Relaxed surfaces of AsSc3Te3 (Pm-3m)

Miller indices refer to the conventional cell with roughly a = 5.7 Å. A slab's termination, or an adsorbate's site, needn't be the most stable one. Unless it was free, the lattice is the bulk crystal's, which may come from another functional.

A (100) slab (3 As, 9 Sc and 9 Te atoms), relaxed in r2SCAN+rVV10 with the first 7 atoms held:
21
Lattice="5.6996 0 0 0 5.6996 0 0 0 29.149" pbc="T T F"
As 0 0 13.15
Sc 2.85 0 13.15
Sc 0 2.85 13.15
Te 2.85 2.85 13.15
Sc 0 0 15.999
Te 2.85 0 15.999
Te 0 2.85 15.999
Te 2.85 2.85 6.686
As 0 0 7.514
Sc 2.85 0 7.536
Sc 0 2.85 7.536
Sc 0 0 10.304
Te 2.85 0 10.263
Te 0 2.85 10.263
As 0 0 18.794
Te 2.85 2.85 18.753
Sc 2.85 0 18.917
Sc 0 2.85 18.917
Sc 0 0 21.444
Te 2.85 0 21.793
Te 0 2.85 21.793

A (110) slab (4 As, 12 Sc and 12 Te atoms), relaxed in r2SCAN+rVV10:
28
Lattice="5.6996 0 0 0 8.0605 0 0 0 31.0209" pbc="T T F"
Te 2.85 5.407 7.074
Sc 0 5.846 7.834
Te 0 0.039 9.316
Sc 2.85 4.175 9.612
As 0 4.09 9.682
Te 2.85 1.927 11.281
Sc 0 2.042 11.458
Sc 0 6.195 11.497
Te 2.85 6.098 11.58
As 0 0.092 13.508
Sc 2.85 0.11 13.509
Te 0 4.087 13.489
Sc 0 2.081 15.505
Te 2.85 2.142 15.472
Sc 0 6.111 15.516
Te 2.85 6.172 15.549
Te 0 0.057 17.532
As 0 4.123 17.513
Sc 2.85 4.14 17.512
Te 2.85 2.068 19.441
Sc 0 2.165 19.523
Sc 0 6.072 19.563
Te 2.85 5.957 19.74
As 0 0.059 21.339
Sc 2.85 0.145 21.408
Te 0 4.07 21.705
Sc 0 1.815 23.187
Te 2.85 1.377 23.946

A (310) slab (6 As, 18 Sc and 18 Te atoms), relaxed in r2SCAN+rVV10 with the first 17 atoms held:
42
Lattice="5.6996 0 0 0 18.0238 0 0 0 27.5166" pbc="T T F"
As 0 1.802 11.956
Sc 2.85 1.802 11.956
Te 0 10.814 11.956
Sc 0 8.111 12.857
Te 2.85 8.111 12.857
Sc 0 17.123 12.857
Te 2.85 17.123 12.857
Te 0 5.407 13.758
As 0 14.419 13.758
Sc 2.85 14.419 13.758
Sc 0 2.704 14.66
Te 2.85 2.704 14.66
Sc 0 11.715 14.66
Te 2.85 11.715 14.66
Te 0 0 15.561
As 0 9.012 15.561
Sc 2.85 9.012 15.561
Te 2.85 14.491 6.828
Sc 0 14.647 7.704
Te 2.85 9.365 8.519
As 0 12.239 8.597
Sc 2.85 12.282 8.58
Sc 0 9.675 9.451
Te 0 16.194 9.942
Te 2.85 4.194 10.274
As 0 7.094 10.298
Sc 2.85 7.096 10.319
Te 2.85 13.46 11.071
Sc 0 13.582 11.085
Sc 0 4.439 11.194
Sc 0 15.265 16.247
Te 2.85 6.322 16.398
Sc 0 6.392 16.519
Te 2.85 15.328 16.519
As 0 3.71 17.21
Sc 2.85 3.73 17.293
Te 0 12.653 17.417
Sc 0 9.896 18.041
Te 2.85 9.93 18.305
Te 0 7.242 19.284
Sc 0 4.548 19.626
Te 2.85 3.836 20.112

A (210) slab (5 As, 15 Sc and 15 Te atoms), relaxed in r2SCAN+rVV10 with the first 14 atoms held:
35
Lattice="5.6996 0 0 0 12.7447 0 0 0 28.9192" pbc="T T F"
Sc 0 0 12.548
Te 2.85 0 12.548
Te 0 6.372 12.548
Sc 0 3.823 13.822
Te 2.85 3.823 13.822
As 0 10.196 13.822
Sc 2.85 10.196 13.822
Te 0 1.274 15.097
Sc 0 7.647 15.097
Te 2.85 7.647 15.097
As 0 5.098 16.371
Sc 2.85 5.098 16.371
Sc 0 11.47 16.371
Te 2.85 11.47 16.371
Te 2.85 9.402 6.952
Sc 0 9.654 7.804
As 0 7.385 8.997
Sc 2.85 7.429 8.966
Te 2.85 4.544 9.285
Te 0 11.466 9.831
Sc 0 4.955 10.195
Te 2.85 8.885 11.298
Sc 0 9.004 11.316
As 0 2.542 11.382
Sc 2.85 2.561 11.402
Te 2.85 2.575 17.624
Sc 0 2.622 17.661
Te 0 8.913 17.695
As 0 0.072 18.748
Sc 0 6.291 18.715
Sc 2.85 0.11 18.824
Te 2.85 6.388 18.968
Te 0 3.859 20.309
Sc 0 1.238 21.023
Te 2.85 0.613 21.606
